Relaxed structures: Pna21 MgGeN2(010) on Cm AlGa3N4(010) [wurtzite (11-20)]

2 cells of MgGeN2(010) on 1 of AlGa3N4(010), with [100] along [001]; the film is strained by −0.3% and −0.5% in the plane and +0.4% along its normal. The learned potential PET-MAD placed the film on the substrate, for up to three pairs of terminations. DFT then relaxed up to 6 Å on each side of the interface, with the rest of the substrate held and the rest of the film rigid, and the same atoms of each slab alone.

The strained slab of Pna21 MgGeN2(010) alone (24 Ge, 24 Mg and 48 N atoms), relaxed in r2SCAN+rVV10:
96
Lattice="5.4754 0 0 0.0009 10.2742 0 0 0 32" pbc="T T F"
N 0.943 0.55 6.753
N 0.944 5.687 6.753
Mg 0.936 2.56 6.905
Mg 0.936 7.697 6.905
N 2.833 3.318 7.046
N 2.833 8.455 7.046
Ge 2.515 5.074 7.188
Ge 2.515 10.211 7.188
Mg 5.443 0.049 8.493
N 3.543 0.748 8.451
Mg 5.443 5.186 8.493
N 3.543 5.885 8.451
Ge 3.601 2.603 8.554
Ge 3.602 7.74 8.554
N 5.389 3.101 8.662
N 5.389 8.238 8.662
N 2.65 3.107 10.092
N 2.651 8.244 10.092
Mg 2.727 0.061 10.247
Ge 0.86 2.581 10.194
Mg 2.728 5.198 10.247
Ge 0.86 7.718 10.194
N 0.774 0.725 10.32
N 0.775 5.862 10.32
N 0.136 3.298 11.739
N 0.137 8.435 11.739
Mg 3.662 2.627 11.848
Mg 3.663 7.764 11.848
Ge 0.057 0.017 11.869
Ge 0.057 5.154 11.869
N 3.739 0.534 11.979
N 3.74 5.671 11.979
N 1.003 0.534 13.398
N 1.003 5.671 13.398
Ge 2.796 0.017 13.51
Mg 0.924 2.627 13.532
Ge 2.796 5.154 13.51
Mg 0.924 7.764 13.532
N 2.882 3.303 13.635
N 2.882 8.44 13.635
N 3.53 0.729 15.05
N 3.53 5.866 15.05
Mg 0 0.053 15.164
Ge 3.594 2.582 15.178
Mg 0.001 5.19 15.164
Ge 3.595 7.719 15.178
N 5.38 3.094 15.299
N 5.381 8.231 15.299
N 2.643 3.094 16.704
N 2.643 8.231 16.704
Mg 2.737 0.054 16.837
Ge 0.857 2.58 16.824
Mg 2.738 5.191 16.837
Ge 0.857 7.717 16.824
N 0.792 0.728 16.95
N 0.792 5.865 16.95
N 0.144 3.302 18.367
N 0.145 8.439 18.367
Ge 0.057 0.017 18.491
Mg 3.662 2.627 18.47
Ge 0.057 5.154 18.491
Mg 3.663 7.764 18.47
N 3.739 0.534 18.601
N 3.74 5.671 18.601
N 1.003 0.534 20.02
N 1.003 5.671 20.02
Ge 2.796 0.017 20.132
Ge 2.796 5.154 20.132
Mg 0.924 2.627 20.154
Mg 0.924 7.764 20.154
N 2.882 3.303 20.257
N 2.882 8.44 20.257
Mg 5.467 0.062 21.744
N 3.515 0.729 21.677
Mg 5.468 5.199 21.744
N 3.516 5.866 21.677
Ge 3.597 2.581 21.798
Ge 3.598 7.718 21.798
N 5.387 3.108 21.915
N 5.387 8.245 21.915
N 2.655 3.096 23.333
N 2.655 8.233 23.333
Ge 0.869 2.604 23.443
Ge 0.869 7.742 23.443
Mg 2.705 0.049 23.499
N 0.808 0.751 23.549
Mg 2.705 5.186 23.499
N 0.809 5.888 23.549
Ge 5.258 5.07 24.8
Ge 5.259 10.207 24.8
N 0.107 3.318 24.961
N 0.108 8.455 24.961
Mg 3.687 2.55 25.079
Mg 3.688 7.688 25.079
N 3.692 0.545 25.241
N 3.692 5.682 25.241

The interface (12 Al, 36 Ga, 24 Ge, 24 Mg and 96 N atoms), relaxed in r2SCAN+rVV10:
192
Lattice="5.4754 0 0 0.0009 10.2742 0 0 0 50.4" pbc="T T F"
N 0.877 0.645 6.544
N 0.904 5.853 6.586
N 2.712 8.364 6.599
N 2.756 3.216 6.652
Ga 1.083 2.449 6.808
Ga 2.538 5.029 6.793
Al 1.093 7.612 6.827
Ga 2.558 10.172 6.796
Ga 5.45 0.002 8.112
Al 3.665 2.589 8.144
Ga 5.462 5.155 8.113
Ga 3.67 7.72 8.123
N 3.646 0.691 8.152
N 5.436 3.203 8.162
N 3.65 5.781 8.154
N 0.036 8.324 8.177
N 0.9 0.633 9.733
N 0.909 5.814 9.738
N 2.714 8.336 9.745
Ga 2.737 0.014 9.769
Ga 0.919 2.582 9.77
N 2.783 3.173 9.751
Ga 2.731 5.136 9.763
Al 0.922 7.716 9.769
N 3.658 0.689 11.326
Al 3.653 2.587 11.326
N 5.441 3.205 11.326
Ga 0.01 5.158 11.326
N 3.652 5.774 11.326
Ga 3.652 7.718 11.326
N 0.042 8.312 11.326
Ga 0.001 10.273 11.326
Ga 2.747 0.021 12.907
N 0.914 0.637 12.907
Ga 0.914 2.581 12.907
N 2.779 3.175 12.907
Ga 2.738 5.136 12.907
N 0.921 5.827 12.907
Al 0.916 7.724 12.907
N 2.704 8.342 12.907
N 3.658 0.689 14.488
Al 3.653 2.587 14.488
N 5.441 3.205 14.488
Ga 0.01 5.158 14.488
N 3.652 5.774 14.488
Ga 3.652 7.718 14.488
N 0.042 8.312 14.488
Ga 0.001 10.273 14.488
Ga 2.747 0.021 16.068
N 0.914 0.637 16.068
Ga 0.914 2.581 16.068
N 2.779 3.175 16.068
Ga 2.738 5.136 16.068
N 0.921 5.827 16.068
Al 0.916 7.724 16.068
N 2.704 8.342 16.068
N 3.658 0.689 17.649
Al 3.653 2.587 17.649
N 5.441 3.205 17.649
Ga 0.01 5.158 17.649
N 3.652 5.774 17.649
Ga 3.652 7.718 17.649
N 0.042 8.312 17.649
Ga 0.001 10.273 17.649
Ga 2.745 0.02 19.229
N 0.913 0.638 19.233
Ga 0.915 2.581 19.22
N 2.773 3.178 19.218
Ga 2.738 5.135 19.231
N 0.922 5.823 19.233
Al 0.918 7.723 19.217
N 2.704 8.345 19.217
N 3.655 0.688 20.821
Al 3.651 2.591 20.794
N 5.437 3.208 20.779
Ga 0.005 5.153 20.809
N 3.648 5.779 20.822
Ga 3.651 7.724 20.795
N 0.031 8.315 20.772
Ga 5.474 10.27 20.812
Ga 2.727 0.013 22.382
N 0.903 0.65 22.403
Ga 0.899 2.595 22.372
N 2.759 3.179 22.351
Ga 2.722 5.13 22.385
N 0.909 5.828 22.406
Al 0.897 7.734 22.359
N 2.684 8.344 22.352
N 5.46 8.344 23.847
Al 3.653 2.624 23.935
N 5.405 3.21 23.889
Ga 3.652 7.757 23.938
N 3.62 0.694 24.018
Ga 0.006 5.116 23.965
N 3.619 5.788 24.017
Ga 0.003 10.251 23.969
N 2.835 3.268 25.459
N 2.827 8.431 25.506
N 0.97 0.533 25.631
Mg 0.919 2.628 25.56
Ge 2.791 5.083 25.558
N 0.976 5.666 25.63
Mg 0.922 7.767 25.556
Ge 2.794 10.245 25.561
N 3.723 0.556 27.069
N 3.721 5.677 27.065
Ge 0.024 0.01 27.195
Mg 3.639 2.632 27.208
Ge 0.027 5.145 27.193
Mg 3.642 7.758 27.22
N 0.112 3.302 27.339
N 0.108 8.44 27.338
N 0.776 0.734 28.714
N 0.775 5.873 28.713
Mg 2.725 0.058 28.838
Mg 2.724 5.193 28.84
Ge 0.855 2.59 28.864
Ge 0.855 7.729 28.862
N 2.642 3.108 28.984
N 2.642 8.245 28.986
N 5.383 3.102 30.39
N 5.384 8.239 30.39
Mg 5.467 0.058 30.521
Ge 3.595 2.585 30.5
Mg 5.467 5.195 30.521
Ge 3.595 7.722 30.5
N 3.509 0.733 30.625
N 3.51 5.87 30.625
N 2.861 3.297 32.04
N 2.861 8.434 32.04
Ge 2.797 0.012 32.168
Mg 0.915 2.62 32.154
Ge 2.797 5.149 32.168
Mg 0.916 7.757 32.154
N 1.011 0.524 32.289
N 1.011 5.661 32.289
N 3.748 0.524 33.693
N 3.749 5.662 33.693
Ge 0.058 0.011 33.813
Mg 3.654 2.621 33.826
Ge 0.059 5.148 33.813
Mg 3.654 7.758 33.826
N 0.124 3.295 33.94
N 0.124 8.432 33.94
N 0.771 0.732 35.357
N 0.771 5.87 35.357
Mg 2.728 0.057 35.46
Ge 0.858 2.584 35.481
Mg 2.729 5.195 35.46
Ge 0.859 7.722 35.481
N 2.651 3.102 35.591
N 2.652 8.239 35.591
N 5.388 3.102 37.01
N 5.388 8.239 37.01
Mg 5.467 0.058 37.143
Ge 3.595 2.585 37.122
Mg 5.467 5.195 37.143
Ge 3.595 7.722 37.122
N 3.509 0.733 37.247
N 3.51 5.87 37.247
N 2.861 3.297 38.662
N 2.861 8.434 38.662
Ge 2.797 0.012 38.79
Mg 0.915 2.62 38.776
Ge 2.797 5.149 38.79
Mg 0.916 7.757 38.776
N 1.011 0.524 38.911
N 1.011 5.661 38.911
N 3.744 0.523 40.317
N 3.744 5.66 40.317
Ge 0.061 0.006 40.432
Mg 3.667 2.621 40.411
Ge 0.061 5.143 40.432
Mg 3.668 7.758 40.411
N 0.143 3.289 40.558
N 0.143 8.426 40.558
N 0.785 0.72 41.981
N 0.786 5.857 41.981
Mg 2.725 0.035 42.12
Ge 0.875 2.568 42.101
Mg 2.725 5.172 42.12
Ge 0.876 7.705 42.101
N 2.651 3.116 42.211
N 2.652 8.253 42.211
Ge 3.765 2.364 43.456
Ge 3.766 7.501 43.456
N 5.4 3.119 43.595
N 5.401 8.256 43.595
Mg 5.393 5.129 43.73
Mg 5.393 10.267 43.73
N 3.522 0.7 43.881
N 3.522 5.837 43.881

The strained slab of Pna21 MgGeN2(010) alone (24 Ge, 24 Mg and 48 N atoms), relaxed in r2SCAN+rVV10:
96
Lattice="5.4754 0 0 0.0009 10.2742 0 0 0 32" pbc="T T F"
N 2.861 3.272 6.754
N 2.862 8.409 6.754
Mg 0.985 2.57 6.904
Mg 0.986 7.707 6.904
N 0.988 0.562 7.054
N 0.988 5.7 7.054
Ge 2.63 4.942 7.168
Ge 2.63 10.08 7.168
N 3.739 0.552 8.43
N 3.739 5.689 8.43
Ge 0.038 0.003 8.543
Mg 3.658 2.609 8.51
Ge 0.039 5.14 8.543
Mg 3.659 7.746 8.51
N 0.121 3.288 8.663
N 0.122 8.425 8.663
N 0.766 0.72 10.094
N 0.766 5.857 10.094
Mg 2.718 0.054 10.22
Ge 0.856 2.576 10.207
Mg 2.719 5.191 10.22
Ge 0.857 7.713 10.207
N 2.65 3.097 10.322
N 2.651 8.234 10.322
N 5.385 3.101 11.737
N 5.385 8.238 11.737
Mg 5.467 0.056 11.876
Ge 3.595 2.583 11.854
Mg 5.467 5.193 11.876
Ge 3.595 7.72 11.854
N 3.509 0.732 11.979
N 3.509 5.869 11.979
N 2.861 3.295 13.395
N 2.861 8.432 13.395
Ge 2.797 0.011 13.522
Mg 0.915 2.619 13.508
Ge 2.797 5.148 13.522
Mg 0.916 7.756 13.508
N 1.011 0.523 13.643
N 1.011 5.66 13.643
N 3.748 0.523 15.048
N 3.749 5.66 15.048
Ge 0.059 0.009 15.168
Mg 3.654 2.62 15.181
Ge 0.059 5.146 15.168
Mg 3.654 7.757 15.181
N 0.124 3.294 15.294
N 0.124 8.431 15.294
N 0.771 0.731 16.711
N 0.771 5.868 16.711
Mg 2.728 0.056 16.814
Ge 0.858 2.583 16.835
Mg 2.729 5.193 16.814
Ge 0.859 7.72 16.835
N 2.651 3.1 16.945
N 2.652 8.237 16.945
N 5.388 3.1 18.364
N 5.388 8.237 18.364
Mg 5.467 0.056 18.498
Ge 3.595 2.583 18.476
Mg 5.467 5.193 18.498
Ge 3.595 7.72 18.476
N 3.509 0.732 18.601
N 3.509 5.869 18.601
N 2.861 3.295 20.017
N 2.861 8.432 20.017
Ge 2.797 0.011 20.145
Mg 0.915 2.619 20.131
Ge 2.797 5.148 20.145
Mg 0.916 7.756 20.131
N 1.011 0.523 20.265
N 1.011 5.66 20.265
N 3.744 0.521 21.672
N 3.744 5.658 21.672
Ge 0.061 0.005 21.787
Mg 3.667 2.62 21.766
Ge 0.061 5.142 21.787
Mg 3.668 7.757 21.766
N 0.143 3.287 21.913
N 0.143 8.424 21.913
N 0.785 0.719 23.336
N 0.786 5.856 23.336
Mg 2.725 0.034 23.475
Ge 0.875 2.567 23.456
Mg 2.725 5.171 23.475
Ge 0.876 7.704 23.456
N 2.651 3.115 23.566
N 2.652 8.252 23.566
Ge 3.765 2.362 24.811
Ge 3.766 7.499 24.811
N 5.4 3.118 24.949
N 5.401 8.255 24.949
Mg 5.393 5.128 25.084
Mg 5.393 10.265 25.084
N 3.522 0.698 25.235
N 3.522 5.835 25.235
